Relaxed structures: Cs2TcBr6

Films of Cs2TcBr6 with (110) faces were cut to different thicknesses. Each has the bulk's composition, and bare surfaces. Indices refer to the conventional cell of the ordered crystal (Fm-3m). The in-plane lattice was held at the bulk's, and all atoms relaxed.

Cs2TcBr6 (Fm-3m), relaxed in r2SCAN:
{"group": "Fm-3m", "cell": {"a": 10.715}, "sites": [["Br", "24e", 0, 0, 0.2346], ["Cs", "8c", 0.25, 0.25, 0.25], ["Tc", "4a", 0, 0, 0]]}

Cs2TcBr6 (Fm-3m), relaxed in PBEsol:
{"group": "Fm-3m", "cell": {"a": 10.487}, "sites": [["Br", "24e", 0, 0, 0.2376], ["Cs", "8c", 0.25, 0.25, 0.25], ["Tc", "4a", 0, 0, 0]]}

The (110) surface of Cs2TcBr6 (Fm-3m), 3.7 Å film, relaxed in r2SCAN:
9
Lattice="7.5774 0 0 0 10.7161 0 0 0 16.5243" pbc="T T F"
Br 2.025 5.358 6.471
Br 5.553 5.358 6.471
Br 3.789 2.833 8.262
Cs 0 2.998 8.262
Tc 3.789 5.358 8.262
Cs 0 7.719 8.262
Br 3.789 7.883 8.262
Br 2.025 5.358 10.054
Br 5.553 5.358 10.054

The (110) surface of Cs2TcBr6 (Fm-3m), 3.7 Å film, relaxed in PBEsol:
9
Lattice="7.4155 0 0 0 10.4871 0 0 0 16.5243" pbc="T T F"
Br 1.96 5.244 6.485
Br 5.456 5.244 6.485
Br 3.708 2.744 8.262
Cs 0 2.931 8.262
Tc 3.708 5.244 8.262
Cs 0 7.556 8.262
Br 3.708 7.743 8.262
Br 1.96 5.244 10.039
Br 5.456 5.244 10.039

The (110) surface of Cs2TcBr6 (Fm-3m), 7.4 Å film, relaxed in r2SCAN:
18
Lattice="7.5774 0 0 0 10.7161 0 0 0 20.2322" pbc="T T F"
Br 1.997 5.358 6.549
Br 5.58 5.358 6.549
Br 3.789 2.842 8.248
Br 3.789 7.874 8.248
Cs 0 2.813 8.326
Tc 3.789 5.358 8.275
Cs 0 7.903 8.326
Br 1.754 0 10.116
Br 5.823 0 10.116
Br 2.034 5.358 10.116
Br 5.543 5.358 10.116
Cs 3.789 2.545 11.906
Cs 3.789 8.171 11.906
Tc 0 0 11.957
Br 0 2.516 11.984
Br 0 8.2 11.984
Br 1.791 0 13.683
Br 5.786 0 13.683

The (110) surface of Cs2TcBr6 (Fm-3m), 7.4 Å film, relaxed in PBEsol:
18
Lattice="7.4155 0 0 0 10.4871 0 0 0 20.2322" pbc="T T F"
Br 1.932 5.244 6.632
Br 5.483 5.244 6.632
Br 3.708 2.752 8.3
Br 3.708 7.735 8.3
Cs 0 2.757 8.352
Tc 3.708 5.244 8.358
Cs 0 7.73 8.352
Br 1.739 0 10.064
Br 5.677 0 10.064
Br 1.969 5.244 10.169
Br 5.447 5.244 10.169
Tc 0 0 11.874
Br 0 2.492 11.932
Cs 3.708 2.487 11.88
Br 0 7.995 11.932
Cs 3.708 8 11.88
Br 1.775 0 13.6
Br 5.64 0 13.6

The (110) surface of Cs2TcBr6 (Fm-3m), 11.1 Å film, relaxed in r2SCAN:
27
Lattice="7.5774 0 0 0 10.7161 0 0 0 23.9401" pbc="T T F"
Br 2.004 5.358 6.453
Br 5.573 5.358 6.453
Br 3.789 2.842 8.192
Tc 3.789 5.358 8.189
Br 3.789 7.874 8.192
Cs 0 2.8 8.278
Cs 0 7.917 8.278
Br 2.025 5.358 10.003
Br 5.553 5.358 10.003
Br 1.774 0 10.176
Br 5.804 0 10.176
Tc 0 0 11.97
Br 0 2.517 11.97
Cs 3.789 2.66 11.97
Cs 3.789 8.056 11.97
Br 0 8.199 11.97
Br 1.774 0 13.764
Br 5.804 0 13.764
Br 2.025 5.358 13.937
Br 5.553 5.358 13.937
Cs 0 2.8 15.662
Br 3.789 2.842 15.748
Cs 0 7.917 15.662
Br 3.789 7.874 15.748
Tc 3.789 5.358 15.751
Br 2.004 5.358 17.488
Br 5.573 5.358 17.488

The (110) surface of Cs2TcBr6 (Fm-3m), 11.1 Å film, relaxed in PBEsol:
27
Lattice="7.4155 0 0 0 10.4871 0 0 0 23.9401" pbc="T T F"
Br 1.94 5.244 6.563
Br 5.476 5.244 6.563
Cs 0 2.741 8.346
Br 3.708 2.751 8.282
Tc 3.708 5.244 8.299
Cs 0 7.746 8.346
Br 3.708 7.736 8.282
Br 1.957 5.244 10.084
Br 5.459 5.244 10.084
Br 1.756 0 10.192
Br 5.66 0 10.192
Tc 0 0 11.97
Br 0 2.495 11.97
Cs 3.708 2.595 11.97
Cs 3.708 7.892 11.97
Br 0 7.992 11.97
Br 1.756 0 13.748
Br 5.66 0 13.748
Br 1.957 5.244 13.856
Br 5.459 5.244 13.856
Cs 0 2.741 15.594
Tc 3.708 5.244 15.641
Cs 0 7.746 15.594
Br 3.708 2.751 15.658
Br 3.708 7.736 15.658
Br 1.94 5.244 17.377
Br 5.476 5.244 17.377

The (110) surface of Cs2TcBr6 (Fm-3m), 14.8 Å film, relaxed in r2SCAN:
36
Lattice="7.5774 0 0 0 10.7161 0 0 0 27.648" pbc="T T F"
Br 2.007 5.358 6.435
Br 5.57 5.358 6.435
Cs 0 2.803 8.236
Br 3.789 2.844 8.173
Tc 3.789 5.358 8.177
Cs 0 7.913 8.236
Br 3.789 7.872 8.173
Br 2.022 5.358 9.986
Br 5.555 5.358 9.986
Br 1.768 0 10.096
Br 5.81 0 10.096
Tc 0 0 11.9
Br 0 2.516 11.922
Cs 3.789 2.67 11.938
Cs 3.789 8.046 11.938
Br 0 8.2 11.922
Br 1.784 0 13.665
Br 5.793 0 13.665
Br 2.004 5.358 13.983
Br 5.573 5.358 13.983
Cs 0 2.688 15.71
Br 3.789 2.842 15.726
Tc 3.789 5.358 15.748
Br 3.789 7.874 15.726
Cs 0 8.028 15.71
Br 2.021 5.358 17.552
Br 5.557 5.358 17.552
Br 1.766 0 17.662
Br 5.811 0 17.662
Cs 3.789 2.555 19.412
Cs 3.789 8.161 19.412
Tc 0 0 19.471
Br 0 2.514 19.475
Br 0 8.202 19.475
Br 1.782 0 21.213
Br 5.796 0 21.213

The (110) surface of Cs2TcBr6 (Fm-3m), 14.8 Å film, relaxed in PBEsol:
36
Lattice="7.4155 0 0 0 10.4871 0 0 0 27.648" pbc="T T F"
Br 1.945 5.244 6.6
Br 5.471 5.244 6.6
Cs 0 2.746 8.344
Br 3.708 2.753 8.314
Tc 3.708 5.244 8.346
Cs 0 7.741 8.344
Br 3.708 7.734 8.314
Br 1.75 0 10.135
Br 5.666 0 10.135
Br 1.953 5.244 10.124
Br 5.462 5.244 10.124
Tc 0 0 11.919
Br 0 2.494 11.954
Cs 3.708 2.611 11.988
Cs 3.708 7.876 11.988
Br 0 7.993 11.954
Br 1.768 0 13.674
Br 5.648 0 13.674
Br 1.94 5.244 13.974
Br 5.476 5.244 13.974
Cs 0 2.633 15.66
Br 3.708 2.75 15.694
Tc 3.708 5.244 15.729
Br 3.708 7.737 15.694
Cs 0 7.854 15.66
Br 1.755 0 17.524
Br 5.661 0 17.524
Br 1.958 5.244 17.513
Br 5.458 5.244 17.513
Tc 0 0 19.302
Br 0 2.491 19.334
Cs 3.708 2.498 19.304
Br 0 7.996 19.334
Cs 3.708 7.989 19.304
Br 1.763 0 21.048
Br 5.652 0 21.048
